Relaxed structures: Fm-3m Rb2SnCl6(111) on Fm-3m Rb2TeCl6(111)

1 cell of Rb2SnCl6(111) on 1 of Rb2TeCl6(111), with [01-1] along [10-1]; the film is strained by +1.2% and +1.2% in the plane and −0.5% along its normal. The learned potential PET-MAD placed the film on the substrate, for up to three pairs of terminations. DFT then relaxed up to 6 Å on each side of the interface, with the rest of the substrate held and the rest of the film rigid, and the same atoms of each slab alone.

The interface (48 Cl, 16 Rb, 4 Sn and 4 Te atoms), relaxed in r2SCAN+rVV10:
72
Lattice="7.1728 0 0 -3.5864 6.2118 0 0 0 57.6" pbc="T T F"
Cl 1.83 1.064 7.003
Cl 5.35 1.055 7.009
Cl 3.591 4.108 6.993
Rb 0.004 4.142 7.274
Te 0.007 0.001 8.412
Cl 0.004 2.054 9.944
Cl -1.8 5.184 9.945
Cl 1.812 5.183 9.942
Rb 3.587 2.071 9.987
Rb 0 0 12.887
Cl -1.79 3.108 12.885
Cl 1.79 3.108 12.885
Cl 0 6.208 12.885
Te 3.586 2.071 14.352
Cl 1.79 1.033 15.818
Cl 5.383 1.033 15.818
Rb 0 4.141 15.816
Cl 3.586 4.145 15.818
Cl 0 2.067 18.741
Rb 3.586 2.071 18.744
Cl -1.796 5.178 18.741
Cl 1.796 5.178 18.741
Te 0 4.141 20.208
Rb 0 0 21.672
Cl 3.586 0.004 21.675
Cl 1.796 3.104 21.675
Cl 5.376 3.104 21.675
Cl 1.8 1.004 24.61
Cl 5.383 1.008 24.611
Rb 0.01 4.119 24.613
Cl 3.588 4.107 24.621
Te 3.592 6.184 26.086
Rb 3.593 2.039 27.547
Cl 0.009 2.054 27.549
Cl -1.782 5.145 27.558
Cl 1.792 5.15 27.562
Cl 3.586 0.017 30.495
Cl 1.866 3.022 30.488
Cl 5.327 3.01 30.49
Rb 3.595 6.166 30.467
Sn 3.592 2.018 31.899
Cl 1.854 1.027 33.307
Cl 5.32 1.013 33.311
Cl 3.599 4.02 33.304
Rb 0.009 4.088 33.325
Rb 3.595 2.008 36.22
Cl -0.003 2.074 36.249
Cl -1.721 5.093 36.245
Cl 1.752 5.07 36.248
Sn 0.009 4.079 37.651
Cl -1.733 3.088 39.054
Cl 1.739 3.068 39.056
Cl 0.015 6.082 39.057
Rb 3.595 6.15 39.083
Cl 1.752 0.929 42.004
Cl 5.452 0.951 42.001
Rb 0.008 4.079 41.976
Cl 3.583 4.144 42.005
Sn 3.595 6.15 43.407
Cl 0.015 1.941 44.813
Rb 3.595 2.008 44.839
Cl -1.847 5.139 44.813
Cl 1.854 5.158 44.81
Rb 3.594 6.149 47.711
Cl 3.58 0.019 47.767
Cl 1.881 3.014 47.762
Cl 5.323 2.986 47.763
Sn 3.595 2.009 49.212
Rb 0.01 4.077 50.383
Cl 1.839 1.013 50.581
Cl 5.329 0.984 50.586
Cl 3.605 4.026 50.582

The strained slab of Fm-3m Rb2SnCl6(111) alone (24 Cl, 8 Rb and 4 Sn atoms), relaxed in r2SCAN+rVV10:
36
Lattice="7.1728 0 0 -3.5864 6.2118 0 0 0 33.6" pbc="T T F"
Cl 1.846 3.016 6.761
Cl 5.351 3.002 6.757
Cl 0 6.186 6.76
Rb 3.6 6.143 6.962
Sn 3.596 1.998 8.117
Cl 1.875 1.013 9.572
Cl 5.312 0.999 9.57
Cl 3.606 3.984 9.57
Rb 0.012 4.07 9.611
Rb 3.599 1.997 12.491
Cl 0 2.062 12.52
Cl -1.717 5.081 12.516
Cl 1.755 5.058 12.519
Sn 0.012 4.068 13.922
Cl -1.729 3.076 15.325
Cl 1.742 3.057 15.328
Cl 0.019 6.071 15.328
Rb 3.598 6.138 15.354
Rb 0.012 4.067 18.247
Cl 1.756 0.917 18.275
Cl 5.456 0.94 18.272
Cl 3.587 4.133 18.276
Sn 3.599 6.139 19.678
Cl 0.019 1.93 21.084
Rb 3.598 1.997 21.11
Cl -1.844 5.127 21.084
Cl 1.857 5.147 21.082
Cl 3.584 0.008 24.038
Cl 1.884 3.003 24.033
Cl 5.327 2.974 24.035
Rb 3.597 6.137 23.982
Sn 3.599 1.998 25.483
Rb 0.013 4.066 26.654
Cl 1.843 1.001 26.852
Cl 5.333 0.972 26.857
Cl 3.609 4.015 26.853
